Relaxed structures: K2Ag2ZrTe4

In K2Ag2ZrTe4, a fraction x of the Ag atoms was replaced by Au. Every composition used one cell of 9 atoms with 2 of these sites, and the atoms and the lattice relaxed.

K2Ag2ZrTe4 (C222), relaxed in PBEsol (GPAW):
{"group": "C222", "cell": {"a": 6.354, "b": 14.357, "c": 6.349}, "sites": [["Ag", "2a", 0, 0, 0], ["Ag", "2c", 0, 0.5, 0.5], ["K", "4k", 0.25, 0.25, 0.2495], ["Te", "8l", 0.2463, 0.3866, 0.7541], ["Zr", "2b", 0, 0.5, 0]]}

K2Ag2ZrTe4 (C222), relaxed in BLYP (VASP):
{"group": "C222", "cell": {"a": 6.721, "b": 15.259, "c": 6.711}, "sites": [["Ag", "2a", 0, 0, 0], ["Ag", "2c", 0, 0.5, 0.5], ["K", "4k", 0.25, 0.25, 0.2451], ["Te", "8l", 0.2356, 0.3894, 0.7639], ["Zr", "2b", 0, 0.5, 0]]}

K2Ag2ZrTe4 (C222), relaxed in revTPSS (VASP):
{"group": "C222", "cell": {"a": 6.41, "b": 14.699, "c": 6.405}, "sites": [["Ag", "2a", 0, 0, 0], ["Ag", "2c", 0, 0.5, 0.5], ["K", "4k", 0.25, 0.25, 0.2488], ["Te", "8l", 0.245, 0.388, 0.7552], ["Zr", "2b", 0, 0.5, 0]]}

K2Ag2ZrTe4 (C222), relaxed in SCAN+rVV10 (VASP):
{"group": "C222", "cell": {"a": 6.369, "b": 14.525, "c": 6.369}, "sites": [["Ag", "2a", 0, 0, 0], ["Ag", "2c", 0, 0.5, 0.5], ["K", "4k", 0.25, 0.25, 0.2511], ["Te", "8l", 0.2468, 0.3873, 0.7535], ["Zr", "2b", 0, 0.5, 0]]}

K2AgAuZrTe4 (C222), relaxed in PBEsol (GPAW):
{"group": "C222", "cell": {"a": 6.258, "b": 14.36, "c": 6.372}, "sites": [["Ag", "2c", 0, 0.5, 0.5], ["Au", "2a", 0, 0, 0], ["K", "4k", 0.25, 0.25, 0.2447], ["Te", "8l", 0.2493, 0.3865, 0.7527], ["Zr", "2b", 0, 0.5, 0]]}

K2AgAuZrTe4 (C222), relaxed in r2SCAN (VASP):
{"group": "C222", "cell": {"a": 6.317, "b": 14.758, "c": 6.49}, "sites": [["Ag", "2c", 0, 0.5, 0.5], ["Au", "2a", 0, 0, 0], ["K", "4k", 0.25, 0.25, 0.2446], ["Te", "8l", 0.2477, 0.3882, 0.7562], ["Zr", "2b", 0, 0.5, 0]]}

K2AgAuZrTe4 (C222), relaxed in BLYP (VASP):
{"group": "C222", "cell": {"a": 6.551, "b": 15.275, "c": 6.77}, "sites": [["Ag", "2c", 0, 0.5, 0.5], ["Au", "2a", 0, 0, 0], ["K", "4k", 0.25, 0.25, 0.2386], ["Te", "8l", 0.24, 0.3895, 0.7626], ["Zr", "2b", 0, 0.5, 0]]}

K2AgAuZrTe4 (C222), relaxed in revTPSS (VASP):
{"group": "C222", "cell": {"a": 6.282, "b": 14.708, "c": 6.43}, "sites": [["Ag", "2c", 0, 0.5, 0.5], ["Au", "2a", 0, 0, 0], ["K", "4k", 0.25, 0.25, 0.2441], ["Te", "8l", 0.2495, 0.3881, 0.7539], ["Zr", "2b", 0, 0.5, 0]]}

K2AgAuZrTe4 (C222), relaxed in SCAN+rVV10 (VASP):
{"group": "C222", "cell": {"a": 6.202, "b": 14.528, "c": 6.391}, "sites": [["Ag", "2c", 0, 0.5, 0.5], ["Au", "2a", 0, 0, 0], ["K", "4k", 0.25, 0.25, 0.2454], ["Te", "8l", 0.2461, 0.1121, 0.7524], ["Zr", "2b", 0, 0.5, 0]]}

K2Au2ZrTe4 (C222), relaxed in PBEsol (GPAW):
{"group": "C222", "cell": {"a": 6.29, "b": 14.317, "c": 6.288}, "sites": [["Au", "2a", 0, 0, 0], ["Au", "2c", 0, 0.5, 0.5], ["K", "4k", 0.25, 0.25, 0.2485], ["Te", "8l", 0.2499, 0.1137, 0.7502], ["Zr", "2b", 0, 0.5, 0]]}

K2Au2ZrTe4 (C222), relaxed in r2SCAN (VASP):
{"group": "C222", "cell": {"a": 6.357, "b": 14.706, "c": 6.354}, "sites": [["Au", "2a", 0, 0, 0], ["Au", "2c", 0, 0.5, 0.5], ["K", "4k", 0.25, 0.25, 0.2491], ["Te", "8l", 0.2485, 0.3883, 0.7516], ["Zr", "2b", 0, 0.5, 0]]}

K2Au2ZrTe4 (C222), relaxed in BLYP (VASP):
{"group": "C222", "cell": {"a": 6.613, "b": 15.198, "c": 6.605}, "sites": [["Au", "2a", 0, 0, 0], ["Au", "2c", 0, 0.5, 0.5], ["K", "4k", 0.25, 0.25, 0.2482], ["Te", "8l", 0.241, 0.3891, 0.7587], ["Zr", "2b", 0, 0.5, 0]]}

K2Au2ZrTe4 (C222), relaxed in revTPSS (VASP):
{"group": "C222", "cell": {"a": 6.314, "b": 14.669, "c": 6.312}, "sites": [["Au", "2a", 0, 0, 0], ["Au", "2c", 0, 0.5, 0.5], ["K", "4k", 0.25, 0.25, 0.2474], ["Te", "8l", 0.2498, 0.1119, 0.7499], ["Zr", "2b", 0, 0.5, 0]]}

K2Au2ZrTe4 (C222), relaxed in SCAN+rVV10 (VASP):
{"group": "C222", "cell": {"a": 6.24, "b": 14.459, "c": 6.242}, "sites": [["Au", "2a", 0, 0, 0], ["Au", "2c", 0, 0.5, 0.5], ["K", "4k", 0.25, 0.25, 0.2478], ["Te", "8l", 0.2458, 0.1117, 0.7458], ["Zr", "2b", 0, 0.5, 0]]}
